Relaxed point defects in MgCdSe2 (Pna21)

Each is one defect in a periodic cell, named by the atoms that it adds and removes. Nearby atoms may have rearranged, and its site needn't be the most stable one. Unless it was free, the lattice is the bulk crystal's, which may come from another functional.

One Se vacancy (Cd12Mg12Se23, charge +1, atomic moments summing to 0.4 μB), relaxed in r2SCAN+rVV10:
47
Lattice="-7.3784 0 6.9288 0 -8.5073 6.9288 7.3784 8.5073 6.9288" pbc="T T T"
Mg -0.656 -1.279 3.601
Se -0.634 -5.292 6.046
Se 3.103 5.267 6.01
Se -0.559 -1.007 6.091
Se -4.276 1.104 6.118
Se 2.999 1.126 6.131
Se -0.638 3.104 6.168
Mg 4.279 3.197 6.915
Cd 0.688 -3.19 6.984
Cd -3.067 -1.088 7.004
Mg 0.623 1.068 7.03
Se -2.894 -5.267 9.494
Se -6.621 -3.095 9.51
Se -3.197 3.243 9.505
Se 4.209 3.222 9.476
Se 0.584 -3.131 9.628
Se 4.275 -1.078 9.577
Se -3.167 -0.987 9.645
Se 0.536 0.993 9.572
Se 0.631 5.307 9.606
Se 4.402 7.364 9.553
Cd 6.687 3.345 10.301
Cd -4.102 -7.417 10.381
Mg -4.201 -3.211 10.383
Mg 3.029 -3.157 10.382
Cd -4.612 1.176 10.408
Mg 3.066 5.311 10.384
Cd -0.382 -5.454 10.464
Mg -0.711 -1.044 10.472
Cd 3.016 1.068 10.487
Cd -0.706 3.152 10.451
Mg -6.743 -7.421 12.599
Se -4.241 -3.247 12.935
Se 3.18 5.251 12.94
Se -0.607 7.437 12.902
Se -0.57 -1.006 13.043
Se 3.014 1.132 13.142
Se -0.648 3.121 13.118
Cd 4.296 -1.068 13.82
Cd 0.685 5.307 13.767
Mg -3.078 -5.302 13.878
Cd 0.633 -3.215 13.883
Cd -3.09 -1.044 13.852
Mg 4.355 3.174 13.862
Mg 0.599 1.063 13.989
Se 0.624 1.033 16.647
Mg -0.685 -1.16 17.26

One Mg vacancy (Cd12Mg11Se24, charge -2), relaxed in r2SCAN+rVV10:
47
Lattice="-7.3784 0 6.9288 0 -8.5073 6.9288 7.3784 8.5073 6.9288" pbc="T T T"
Se 0.549 1.004 2.399
Mg -0.581 -0.996 3.433
Se -0.562 -1.03 6.021
Se 3.124 5.275 6.011
Se 3.054 1.12 6.116
Se -0.65 3.152 6.125
Se -0.567 -5.526 6.185
Se -4.483 1.116 6.175
Cd 0.548 -3.302 6.882
Cd -3.103 -0.956 6.864
Mg 0.61 1.059 6.895
Mg 4.32 3.198 6.918
Se -3.122 -5.273 9.481
Se 0.577 1.01 9.476
Se -3.128 3.218 9.471
Se 4.275 3.243 9.481
Se 0.634 -3.153 9.582
Se -6.749 -3.141 9.578
Se -3.047 -1.101 9.572
Se 4.35 -1.12 9.585
Se 0.649 5.378 9.6
Se 4.329 7.4 9.58
Cd -4.462 1.041 10.349
Cd -0.594 -5.43 10.36
Mg -4.309 -3.194 10.363
Mg 3.065 -3.207 10.366
Mg -0.627 -1.082 10.37
Cd 3.073 1.065 10.413
Cd -0.649 3.191 10.388
Mg 3.097 5.325 10.415
Cd -4.316 -7.441 10.515
Cd 6.769 3.201 10.535
Se -4.27 -3.251 12.942
Se -0.563 -1.003 12.944
Se -0.626 3.148 13.045
Se 3.131 5.258 12.969
Se -0.491 7.626 13.001
Se 3.058 1.114 13.06
Mg -3.124 -5.405 13.802
Cd -3.069 -1.083 13.849
Cd 4.449 -1.061 13.829
Mg 4.409 3.2 13.828
Cd 0.589 5.425 13.82
Cd 0.636 -3.189 13.872
Mg 0.638 1.076 13.877
Se 0.568 1.02 16.413
Mg -0.6 -1.043 17.425

One interstitial Se atom (Cd12Mg12Se25, charge -2), loosely relaxed in r2SCAN+rVV10:
49
Lattice="-7.3784 0 6.9288 0 -8.5073 6.9288 7.3784 8.5073 6.9288" pbc="T T T"
Se 0.645 0.818 2.543
Mg -0.612 -1.192 3.421
Se 3.072 5.311 5.848
Se -0.632 -1.046 5.933
Se -0.605 -5.359 6.077
Se -4.342 1.087 6.073
Se 3.082 1.161 6.072
Se -0.595 2.947 6.338
Cd -3.056 -1.089 6.903
Mg 4.238 3.268 6.868
Cd 0.677 -3.172 7.094
Mg 0.707 0.865 7.24
Se 1.783 -1.1 8.539
Se -3.097 -5.38 9.438
Se 4.268 3.152 9.438
Se -3.318 3.394 9.446
Se -2.94 -1.102 9.541
Se 0.772 5.432 9.49
Se 4.352 7.314 9.496
Se -6.626 -3.222 9.647
Se 0.325 -3.635 9.788
Se 0.296 1.459 9.796
Mg 2.839 -2.934 10.143
Mg -0.373 -1.092 10.171
Cd 2.962 0.892 10.206
Cd -4.306 -7.517 10.341
Cd 6.757 3.118 10.349
Mg -4.142 -3.226 10.362
Cd -4.223 1.085 10.382
Mg 3.133 5.218 10.361
Cd -0.898 3.619 10.478
Cd -0.732 -5.778 10.655
Se -0.62 -1.048 12.807
Se -4.183 -3.307 12.883
Se 3.047 1.094 12.93
Se 3.144 5.206 12.929
Se -0.488 7.499 13.019
Se -0.687 3.257 13.12
Mg 0.575 1.051 13.627
Cd 0.585 -3.205 13.729
Cd 4.306 -1.084 13.742
Mg 4.345 3.112 13.809
Mg -6.744 -7.402 13.882
Mg -3.054 -5.35 13.852
Cd -3.081 -1.067 14.012
Cd 0.699 5.329 13.95
Se 0.66 1.058 16.243
Se -2.603 -1.13 16.682
Mg -0.262 -0.998 17.395

One interstitial Se atom (Cd12Mg12Se25, charge -1, atomic moments summing to 0.7 μB), relaxed in r2SCAN+rVV10:
49
Lattice="-7.3784 0 6.9288 0 -8.5073 6.9288 7.3784 8.5073 6.9288" pbc="T T T"
Se 0.652 0.857 2.545
Mg -0.61 -1.168 3.404
Se -0.639 -1.073 5.929
Se 3.09 5.287 5.872
Se -0.621 -5.418 6.054
Se -4.319 1.094 6.081
Se 3.055 1.101 6.148
Se -0.569 2.968 6.267
Cd 0.658 -3.246 6.914
Cd -3.072 -1.096 6.916
Mg 4.24 3.233 6.89
Mg 0.664 0.826 7.188
Se 1.689 -1.281 8.621
Se -3.106 -5.344 9.432
Se 4.271 3.211 9.451
Se -3.264 3.353 9.469
Se 0.735 5.472 9.5
Se 4.352 7.341 9.507
Se -6.628 -3.193 9.629
Se -2.952 -1.079 9.557
Se 0.345 -3.57 9.688
Se 4.689 -1.043 9.704
Se 0.396 1.434 9.726
Mg 2.914 -2.991 10.202
Mg -0.433 -1.042 10.236
Cd 3.005 0.99 10.293
Cd 6.763 3.152 10.328
Cd -4.293 -7.499 10.354
Mg -4.159 -3.2 10.357
Cd -4.244 1.077 10.437
Mg 3.109 5.267 10.369
Cd -0.831 3.583 10.474
Cd -0.769 -5.757 10.596
Se -0.584 -1.046 12.833
Se -4.168 -3.313 12.887
Se 3.131 5.214 12.931
Se 3.047 1.092 12.978
Se -0.505 7.485 13.003
Se -0.692 3.216 13.104
Mg 0.587 1.054 13.688
Cd 0.614 -3.207 13.755
Cd 4.312 -1.092 13.766
Mg 4.339 3.131 13.802
Mg -6.724 -7.437 13.868
Mg -3.023 -5.361 13.861
Cd 0.678 5.308 13.926
Cd -3.04 -1.103 13.963
Se 0.665 1.077 16.275
Mg -0.327 -0.957 17.385

Se in place of one Mg atom (Cd12Mg11Se25, charge +2), relaxed in r2SCAN+rVV10:
48
Lattice="-7.3784 0 6.9288 0 -8.5073 6.9288 7.3784 8.5073 6.9288" pbc="T T T"
Se 0.593 1.052 2.535
Mg -0.662 -1.118 3.428
Se -0.602 -0.991 5.979
Se 3.118 5.245 6.022
Se -0.6 -5.319 6.084
Se -4.291 1.093 6.104
Se 3.023 1.109 6.124
Se -0.647 3.113 6.098
Mg 0.61 1.058 6.946
Mg 4.304 3.181 6.93
Cd 0.713 -3.067 6.962
Cd -3.034 -1.154 6.983
Se -3.127 -5.273 9.492
Se 0.556 1.013 9.486
Se 4.241 3.225 9.49
Se -3.124 3.256 9.486
Se -6.718 -3.137 9.602
Se 0.652 -3.115 9.58
Se -3.041 -1.129 9.594
Se 4.332 -1.112 9.608
Se 0.632 5.37 9.593
Se 4.313 7.387 9.59
Cd -4.346 -7.455 10.303
Cd 6.733 3.176 10.259
Cd -0.677 -5.201 10.414
Mg -4.298 -3.191 10.408
Mg 3.078 -3.183 10.401
Mg -0.612 -1.051 10.41
Cd 3.036 1.045 10.382
Cd -4.179 1.069 10.439
Cd -0.628 3.188 10.386
Mg 3.052 5.294 10.362
Se -4.235 -3.218 12.949
Se 3.166 5.234 12.921
Se -0.571 -1.029 12.958
Se 3.039 1.119 13.037
Se -0.653 3.156 13.04
Se -0.586 7.455 13.002
Mg 0.601 1.062 13.811
Se -6.77 -7.434 13.855
Mg -3.047 -5.243 13.886
Cd 0.629 -3.201 13.864
Cd 4.189 -1.068 13.887
Cd -3.036 -1.038 13.886
Mg 4.273 3.152 13.879
Cd 0.727 5.209 13.902
Se 0.565 1.009 16.385
Mg -0.617 -1.058 17.258

Se in place of one Mg atom (Cd12Mg11Se25, charge -2), relaxed in r2SCAN+rVV10:
48
Lattice="-7.3784 0 6.9288 0 -8.5073 6.9288 7.3784 8.5073 6.9288" pbc="T T T"
Se 0.368 1.16 3.396
Mg -0.696 -1.104 3.527
Se -3.697 0.918 5.832
Se 3.121 1.093 6.004
Se -0.727 -5.556 6.092
Se -0.497 -1.243 6.084
Se 3.06 5.274 6.058
Mg 0.554 1.112 6.252
Se -0.809 3.319 6.324
Mg 4.303 3.166 6.828
Cd 0.579 -3.502 6.936
Cd -2.946 -1.359 6.997
Se -5.331 1.399 7.544
Se 0.541 1.022 9.177
Se -3.258 -5.256 9.395
Se 4.197 3.233 9.398
Se -6.804 -3.127 9.534
Se 4.31 7.381 9.491
Se 0.617 -3.16 9.599
Se -3.038 -1.212 9.623
Se 4.302 -1.102 9.568
Se 0.647 5.459 9.639
Se -2.985 3.371 9.701
Cd -4.329 1.086 10.12
Mg -0.574 -1.003 10.283
Cd 2.933 1.061 10.291
Mg 3.082 5.326 10.339
Mg -4.411 -3.224 10.411
Mg 3.028 -3.154 10.44
Cd -0.454 3.15 10.361
Cd 6.643 3.257 10.464
Cd -0.91 -5.087 10.604
Se -0.607 -0.976 12.871
Se 3.033 5.192 12.892
Se -4.291 -3.3 12.965
Se 2.969 1.054 12.97
Se -0.615 3.15 13.026
Se -0.503 7.664 13.017
Cd 4.417 -1.078 13.733
Mg 4.274 3.139 13.746
Cd -3.108 -1.082 13.83
Mg 0.577 1.06 13.844
Cd 0.513 5.428 13.783
Cd 0.59 -3.094 13.924
Mg -3.289 -5.366 14.109
Se 0.43 1.029 16.384
Cd 2.925 1.02 17.138
Mg -0.682 -1.043 17.454

Se in place of one Mg atom (Cd12Mg11Se25, charge -4), relaxed in r2SCAN+rVV10:
48
Lattice="-7.3784 0 6.9288 0 -8.5073 6.9288 7.3784 8.5073 6.9288" pbc="T T T"
Mg -0.785 -0.632 3.261
Se 1.083 1.06 3.825
Se -0.517 -5.33 5.855
Se -0.734 -1.004 5.977
Se 3.253 5.361 5.989
Se -0.762 3.215 6.081
Se -4.601 1.089 6.254
Mg 0.75 1.078 6.397
Se 3.431 1.128 6.41
Cd 0.457 -3.173 6.828
Cd -3.208 -1.015 6.841
Mg 4.481 3.342 6.914
Se -1.128 -7.386 8.297
Se 0.607 0.949 9.187
Se -6.917 -2.822 9.424
Se -3.01 3.247 9.416
Se 4.203 3.282 9.441
Se 0.641 -3.294 9.525
Se 0.672 5.33 9.466
Se -3.497 -5.108 9.608
Se -2.941 -1.19 9.558
Se 4.316 -1.222 9.554
Se 4.04 7.317 9.718
Cd -0.802 -5.531 10.221
Mg -0.497 -1.141 10.233
Cd 3.057 1.023 10.226
Cd -0.51 3.116 10.247
Cd 6.733 3.433 10.269
Mg 3.057 -3.306 10.386
Mg -4.566 -2.995 10.412
Cd -4.467 -7.412 10.556
Cd -3.763 1.039 10.647
Mg 3 5.222 10.566
Se -0.5 7.342 12.716
Se -0.438 -1.072 12.823
Se 3.033 1.11 12.88
Se -0.525 3.109 12.918
Se -4.329 -3.196 12.966
Se 3.276 5.055 13.079
Mg -3.201 -5.411 13.746
Cd 0.767 -3.296 13.735
Cd 0.753 5.347 13.721
Mg 0.673 1.032 13.785
Cd -2.879 -1.205 13.851
Cd 4.612 -0.769 14.015
Mg 4.635 2.843 14.064
Se 0.447 1.074 16.302
Mg -0.612 -1.097 17.198

Se in place of one Mg atom (Cd12Mg11Se25, charge -1, atomic moments summing to 0.6 μB), loosely relaxed in r2SCAN+rVV10:
48
Lattice="-7.3784 0 6.9288 0 -8.5073 6.9288 7.3784 8.5073 6.9288" pbc="T T T"
Se 0.424 1.133 2.71
Mg -0.65 -1.059 3.426
Se -3.723 1 5.698
Se -0.504 -1.037 6
Se 3.047 5.209 6.018
Se -0.603 -5.436 6.115
Se 3.01 1.105 6.173
Se -0.747 3.23 6.282
Cd 0.596 -3.265 6.913
Cd -2.98 -1.246 6.922
Mg 0.555 1.112 6.907
Mg 4.296 3.173 6.925
Se -3.167 -5.232 9.424
Se -6.77 -3.131 9.541
Se 0.539 1.023 9.481
Se 4.246 3.202 9.488
Se 4.328 7.305 9.473
Se 0.566 -3.132 9.587
Se 4.298 -1.151 9.601
Se -3.121 -1.071 9.565
Se -3.133 3.238 9.582
Se 0.637 5.394 9.632
Mg -4.361 -3.181 10.361
Mg 2.989 -3.206 10.398
Mg -0.68 -1.045 10.36
Cd 3.028 1.033 10.411
Cd -4.455 1.09 10.436
Cd -0.634 3.209 10.416
Cd 6.747 3.212 10.435
Mg 3.074 5.285 10.384
Cd -0.761 -5.235 10.573
Se -4.278 -3.249 12.926
Se -0.619 -1.003 12.923
Se 3.096 5.179 12.936
Se -0.521 7.615 12.99
Se 3.027 1.046 13.068
Se -0.651 3.149 13.064
Cd 4.414 -1.173 13.724
Mg 0.589 1.059 13.821
Mg 4.357 3.121 13.801
Cd 0.556 5.412 13.788
Cd 0.595 -3.142 13.917
Cd -3.093 -1.084 13.878
Mg -3.277 -5.36 13.965
Se -5.62 -7.006 14.13
Se 0.458 0.989 16.367
Cd 2.993 0.999 16.963
Mg -0.665 -1.088 17.431

Se in place of one Mg atom (Cd12Mg11Se25, charge -3, atomic moments summing to 0.6 μB), relaxed in r2SCAN+rVV10:
48
Lattice="-7.3784 0 6.9288 0 -8.5073 6.9288 7.3784 8.5073 6.9288" pbc="T T T"
Se 0.222 1.005 3.686
Mg -0.771 -1.265 3.787
Se -3.532 0.982 5.737
Se -0.879 -5.599 5.859
Se 3.072 1.12 6.002
Se 3.094 5.341 6.042
Se -0.397 -1.519 6.315
Mg 0.476 0.971 6.365
Se -0.762 3.311 6.429
Mg 4.288 3.187 6.748
Cd -2.933 -1.253 6.947
Cd 0.763 -3.974 7.069
Se 0.53 0.999 9.221
Se -3.226 -5.215 9.345
Se 4.155 3.231 9.317
Se -6.797 -3.1 9.513
Se 4.326 -1.099 9.533
Se 4.351 7.327 9.468
Se -3.139 -1.096 9.59
Se 0.654 5.483 9.626
Se 0.581 -3.228 9.68
Se -2.948 3.398 9.748
Cd -4.521 1.189 10.083
Cd -4.346 -7.491 10.212
Mg -0.652 -1.046 10.221
Cd 2.958 1.051 10.262
Cd 6.649 3.242 10.264
Mg 3.079 5.319 10.317
Mg -4.392 -3.188 10.374
Mg 3.026 -3.139 10.425
Cd -0.434 3.175 10.367
Cd -0.94 -5.178 10.705
Se -0.61 -0.975 12.823
Se -4.217 -3.27 12.912
Se 2.973 1.056 12.942
Se 3.026 5.252 12.867
Se -0.595 3.171 13.042
Cd 4.488 -1.034 13.731
Mg 4.229 3.182 13.696
Cd -3.112 -1.038 13.777
Mg 0.586 1.045 13.793
Cd 0.521 5.477 13.767
Cd 0.613 -3.073 13.899
Mg -3.276 -5.365 14.118
Se -5.529 -6.607 14.619
Se 0.522 1.008 16.327
Mg -0.657 -1.007 17.433
Se -0.443 -0.783 19.922

Mg in place of one Se atom (Cd12Mg13Se23, charge +4), relaxed in r2SCAN+rVV10:
48
Lattice="-7.3784 0 6.9288 0 -8.5073 6.9288 7.3784 8.5073 6.9288" pbc="T T T"
Mg -1.002 -1.647 3.644
Mg 1.867 3.313 4.663
Se 2.943 1.227 5.939
Se 3.078 5.234 5.936
Se -0.529 3.1 6.013
Se -0.674 -5.409 6.085
Se -0.55 -1.201 6.059
Se -4.258 1.067 6.189
Cd 0.718 -3.371 6.936
Cd -3.084 -1.188 6.874
Mg 0.552 0.89 6.89
Mg 4.359 3.221 6.976
Se -3.399 -5.316 9.32
Se -6.793 -3.158 9.45
Se 4.303 -0.855 9.404
Se 0.474 0.946 9.402
Se -2.875 -1.451 9.516
Se -3.265 3.227 9.546
Se 4.193 3.275 9.474
Se 0.475 5.269 9.547
Se 4.198 7.342 9.488
Se 0.8 -3.449 9.66
Mg 3.305 -2.907 10.308
Mg -0.43 -1.231 10.336
Cd 6.681 3.195 10.329
Mg 2.899 5.29 10.3
Mg -4.481 -3.256 10.403
Cd -3.491 0.793 10.448
Cd 2.91 1.185 10.394
Cd -0.682 3.087 10.429
Cd -4.267 -7.518 10.461
Cd -1.258 -4.853 10.492
Se 3.09 5.229 12.831
Mg -6.765 -7.537 12.864
Se -4.2 -3.288 12.933
Se -0.572 -0.975 12.867
Se -0.648 7.325 12.855
Se 2.945 1.087 13.012
Se -0.667 3.028 13.044
Cd -3.032 -1.085 13.735
Mg 4.256 3.15 13.681
Cd 0.639 5.201 13.732
Cd 4.332 -0.944 13.809
Mg -3.053 -5.348 13.882
Cd 0.582 -3.066 13.904
Mg 0.599 1.029 13.986
Se 0.576 0.977 16.575
Mg -0.708 -1.123 17.232

Mg in place of one Se atom (Cd12Mg13Se23, charge -2), relaxed in r2SCAN+rVV10:
48
Lattice="-7.3784 0 6.9288 0 -8.5073 6.9288 7.3784 8.5073 6.9288" pbc="T T T"
Se 0.595 1.331 2.673
Mg -0.623 -0.794 3.473
Se -0.519 -0.987 5.978
Se 3.108 1.102 6.132
Se 3.247 5.291 6.053
Se -0.597 -5.145 6.232
Se -4.315 1.15 6.194
Se -0.526 3.106 6.455
Mg 4.394 3.185 6.925
Cd -2.935 -1.019 6.981
Mg 0.688 0.952 7.053
Cd 0.9 -2.752 7.771
Se -3.83 -5.286 9.154
Cd -1.396 -4.11 9.267
Se 4.393 -1.198 9.526
Se 4.261 3.224 9.497
Se -3.132 3.3 9.534
Se -6.896 -2.965 9.588
Se -2.914 -1.198 9.636
Se 0.524 0.748 9.592
Se 4.32 7.491 9.609
Se 0.664 5.357 9.711
Mg 2.796 -3.114 10.305
Mg -0.197 -1.773 10.301
Cd -4.232 0.994 10.34
Cd 3.058 0.957 10.273
Cd -0.605 3.055 10.31
Mg -4.464 -3.131 10.374
Mg 3.126 5.351 10.357
Cd -4.451 -7.46 10.483
Cd 6.762 3.258 10.511
Mg 0.491 -4.88 11.08
Se -4.275 -3.264 12.913
Se -0.449 -1.079 12.873
Se 3.073 1.045 12.937
Se 3.154 5.364 12.899
Se -0.557 3.145 13.024
Se -0.462 7.604 13.025
Mg 4.265 3.177 13.633
Cd -2.951 -1.145 13.759
Mg 0.666 1.039 13.84
Mg -6.76 -7.244 13.943
Mg -3.032 -5.255 13.887
Cd 4.414 -1.05 13.888
Cd 0.691 5.335 13.887
Cd 0.767 -3.138 13.992
Se 0.444 1.007 16.419
Mg -0.632 -1.075 17.4

Mg in place of one Se atom (Cd12Mg13Se23, charge -4), relaxed in r2SCAN+rVV10:
48
Lattice="-7.3784 0 6.9288 0 -8.5073 6.9288 7.3784 8.5073 6.9288" pbc="T T T"
Se 0.806 0.547 2.445
Mg -0.67 -1.075 3.661
Se -0.87 2.785 5.972
Se 3.097 5.29 6.066
Se -0.518 -1.18 6.161
Se -4.409 1.187 6.218
Se 3.03 1.152 6.177
Se -0.657 -5.291 6.272
Mg 4.307 3.262 6.923
Cd -2.988 -0.931 6.999
Mg 0.539 1.016 6.953
Cd 1.017 -2.633 8.224
Se -3.535 -5.12 9.328
Se 0.72 5.39 9.368
Cd 1.04 -5.171 9.536
Mg -1.325 -3.828 9.505
Se 0.621 1.044 9.538
Se 4.26 3.276 9.513
Se 4.457 -1.118 9.597
Se -2.935 3.311 9.58
Se 4.335 7.491 9.638
Se -6.902 -3.185 9.683
Se -2.922 -1.108 9.678
Mg 3.01 5.38 10.348
Mg 2.962 -3.131 10.388
Cd 3.12 1.009 10.356
Cd -4.215 1.131 10.442
Cd -0.424 3.312 10.415
Cd -4.279 -7.351 10.518
Mg -4.487 -3.029 10.489
Mg -0.311 -1.187 10.455
Cd 6.692 3.087 10.609
Cd 0.368 -3.595 11.881
Se 3.111 5.388 12.928
Se -0.582 7.461 12.908
Se -4.308 -3.171 13.004
Se -0.493 -0.963 13.044
Se 3.042 1.105 13.036
Se -0.596 3.189 13.11
Mg 4.254 3.224 13.731
Mg -6.874 -7.446 13.842
Cd -2.969 -1.051 13.824
Mg -3.059 -5.21 13.922
Cd 4.311 -1.112 13.879
Mg 0.624 1.088 13.916
Cd 0.657 5.369 13.979
Se 0.605 1.018 16.484
Mg -0.493 -1.161 17.265

Mg in place of one Se atom (Cd12Mg13Se23, charge +3, atomic moments summing to 0.4 μB), relaxed in r2SCAN+rVV10:
48
Lattice="-7.3784 0 6.9288 0 -8.5073 6.9288 7.3784 8.5073 6.9288" pbc="T T T"
Mg -0.82 -1.476 3.585
Mg 1.831 3.223 4.622
Se 3.06 5.185 5.889
Se -0.551 -1.128 6.049
Se 2.957 1.191 5.993
Se -0.565 3.084 6.02
Se -0.652 -5.389 6.12
Se -4.269 1.063 6.165
Cd -3.071 -1.183 6.892
Cd 0.691 -3.292 6.977
Mg 0.574 0.949 6.96
Mg 4.349 3.19 6.956
Se -3.207 -5.334 9.365
Se 4.326 -0.88 9.428
Se -6.692 -3.162 9.489
Se -3.034 -1.231 9.545
Se 0.484 0.954 9.472
Se -3.247 3.246 9.528
Se 4.21 3.247 9.473
Se 4.296 7.317 9.481
Se 0.542 5.243 9.564
Se 0.695 -3.278 9.675
Mg 3.216 -2.934 10.22
Cd -4.364 0.872 10.185
Cd -0.838 -5.39 10.257
Mg 2.972 5.284 10.331
Cd -4.177 -7.523 10.432
Mg -4.326 -3.261 10.397
Mg -0.609 -1.127 10.424
Cd 2.928 1.151 10.422
Cd 6.672 3.277 10.377
Cd -0.723 3.08 10.456
Mg -6.757 -7.51 12.642
Se -4.232 -3.276 12.941
Se 3.117 5.207 12.864
Se -0.634 7.337 12.86
Se -0.563 -0.983 12.967
Se 2.949 1.063 13.053
Se -0.644 3.051 13.089
Cd -3.063 -1.062 13.728
Mg 4.277 3.119 13.724
Cd 4.315 -1.023 13.774
Cd 0.659 5.23 13.766
Mg -3.068 -5.335 13.865
Cd 0.575 -3.139 13.897
Mg 0.596 1.039 14.037
Se 0.596 0.999 16.669
Mg -0.686 -1.174 17.229

Mg in place of one Se atom (Cd12Mg13Se23, charge +1, atomic moments summing to 0.4 μB), relaxed in r2SCAN+rVV10:
48
Lattice="-7.3784 0 6.9288 0 -8.5073 6.9288 7.3784 8.5073 6.9288" pbc="T T T"
Mg -0.393 -0.986 3.517
Cd 2.089 0.778 3.495
Se -0.514 3.087 5.975
Se 3.157 5.248 6.04
Se -0.759 -0.837 6.071
Se 2.994 1.073 6.096
Se -0.535 -5.313 6.218
Se -4.407 1.183 6.277
Cd 0.539 -2.845 6.969
Mg 4.247 3.123 6.96
Mg 0.647 1.091 7.06
Cd -3.187 -1.11 7.162
Mg 1.674 -5.547 8.012
Se -3.363 3.07 9.475
Se 4.198 3.182 9.543
Se -2.846 -5.322 9.614
Se -6.642 -3.151 9.607
Se 0.592 -3.178 9.602
Se 4.258 -1.111 9.594
Se 0.493 0.966 9.599
Se 0.636 5.237 9.591
Se 4.486 7.368 9.671
Se -3.227 -1.032 9.771
Cd -0.194 -5.891 10.204
Cd -4.133 -7.445 10.419
Mg 3.049 -3.205 10.402
Cd 6.659 3.343 10.401
Mg 3.087 5.307 10.43
Mg -4.208 -3.288 10.463
Mg -0.742 -1.095 10.48
Cd 2.976 1.026 10.529
Cd -0.778 3.119 10.455
Se -0.626 7.344 12.924
Se 3.174 5.214 13
Se -4.336 -3.382 13.067
Se -0.603 -1.064 13.061
Se -0.682 3.081 13.127
Se 3.02 1.113 13.196
Cd 0.669 -3.254 13.847
Mg -2.809 -5.318 13.865
Cd -3.143 -1.089 13.859
Cd 4.292 -1.083 13.946
Cd 0.68 5.226 13.875
Mg 0.575 1.018 13.976
Mg 4.36 3.15 13.987
Se 0.591 0.986 16.686
Mg -0.708 -1.26 17.274
Mg 0.542 0.985 19.389

Mg in place of one Se atom (Cd12Mg13Se23, charge -1, atomic moments summing to 0.3 μB), relaxed in r2SCAN+rVV10:
48
Lattice="-7.3784 0 6.9288 0 -8.5073 6.9288 7.3784 8.5073 6.9288" pbc="T T T"
Se 0.617 1.213 2.681
Mg -0.652 -0.861 3.558
Se 3.176 5.272 5.946
Se -0.476 -1.082 6.08
Se 3.126 1.099 6.124
Se -4.323 1.137 6.174
Se -0.58 -5.121 6.342
Se -0.501 3.107 6.317
Cd -2.954 -1.026 6.945
Mg 4.367 3.209 6.922
Mg 0.691 0.964 7.003
Cd 1.052 -2.746 7.897
Se -3.857 -5.262 9.164
Cd -1.495 -4.102 9.489
Se 4.421 -1.141 9.497
Se 0.536 0.839 9.548
Se 4.276 3.25 9.502
Se -3.076 3.254 9.466
Se -6.935 -2.987 9.604
Se -2.968 -1.214 9.615
Se 4.317 7.48 9.589
Se 0.661 5.372 9.687
Mg 2.962 -3.137 10.206
Mg -0.365 -1.535 10.234
Cd 3.068 0.997 10.279
Mg -4.536 -3.129 10.406
Cd -4.21 1.008 10.36
Cd -0.591 3.102 10.372
Mg 3.116 5.358 10.372
Cd -4.443 -7.472 10.464
Cd 6.751 3.276 10.601
Mg 0.571 -5.042 10.951
Se -0.416 -1.078 12.828
Se -4.256 -3.262 12.933
Se 3.058 1.052 12.941
Se 3.142 5.347 12.908
Se -0.576 3.153 13.049
Se -0.498 7.585 13.03
Cd -2.913 -1.137 13.73
Mg 4.274 3.17 13.654
Mg -3 -5.287 13.816
Mg -6.772 -7.276 13.946
Cd 4.365 -1.073 13.854
Mg 0.658 1.053 13.862
Cd 0.683 5.342 13.9
Cd 0.734 -3.157 13.987
Se 0.439 1.047 16.449
Mg -0.614 -1.055 17.406

Mg in place of one Se atom (Cd12Mg13Se23, charge -3, atomic moments summing to 0.3 μB), loosely relaxed in r2SCAN+rVV10:
48
Lattice="-7.3784 0 6.9288 0 -8.5073 6.9288 7.3784 8.5073 6.9288" pbc="T T T"
Se 0.402 0.857 2.682
Mg -0.688 -1.266 3.497
Se -0.71 -0.852 5.968
Se -0.717 -5.206 6.122
Se 3.004 1.178 6.148
Se -0.816 3.172 6.178
Se 3.286 5.322 6.15
Mg 0.537 1.172 6.913
Mg 4.365 3.188 6.935
Cd -3.139 -0.914 6.981
Mg 0.548 -7.178 7.102
Cd -0.193 -2.818 7.769
Cd 1.419 -4.443 9.164
Se -3.16 -5.244 9.519
Se 4.519 -1.068 9.529
Se 0.672 0.899 9.469
Se 4.241 3.241 9.501
Se 0.674 5.36 9.46
Se -6.722 -3.248 9.599
Se -3.154 -0.973 9.63
Se -2.808 3.194 9.61
Se 4.273 7.422 9.646
Mg -0.593 -1.272 10.193
Cd 3.131 0.984 10.393
Cd -4.451 1.25 10.408
Cd -0.304 3.156 10.441
Mg 2.988 5.318 10.367
Cd -4.357 -7.393 10.501
Mg -0.81 -5.5 10.545
Mg 3.476 -3.162 10.532
Mg -4.288 -3.12 10.483
Cd 6.707 3.099 10.453
Cd 0.753 -3.329 11.814
Se -0.57 -0.998 12.818
Se -4.48 -3.119 12.991
Se 3.123 5.339 12.954
Se -0.48 7.636 13.013
Se -4.439 -7.238 13.146
Se 3.057 1.134 13.061
Se -0.555 3.138 13.12
Cd -3.022 -1.096 13.723
Mg 0.613 0.974 13.835
Cd 4.405 -0.995 13.924
Mg 4.277 3.236 13.87
Cd 0.634 5.385 13.883
Mg -3.217 -5.095 13.984
Se 0.588 0.978 16.408
Mg -0.472 -1.148 17.372
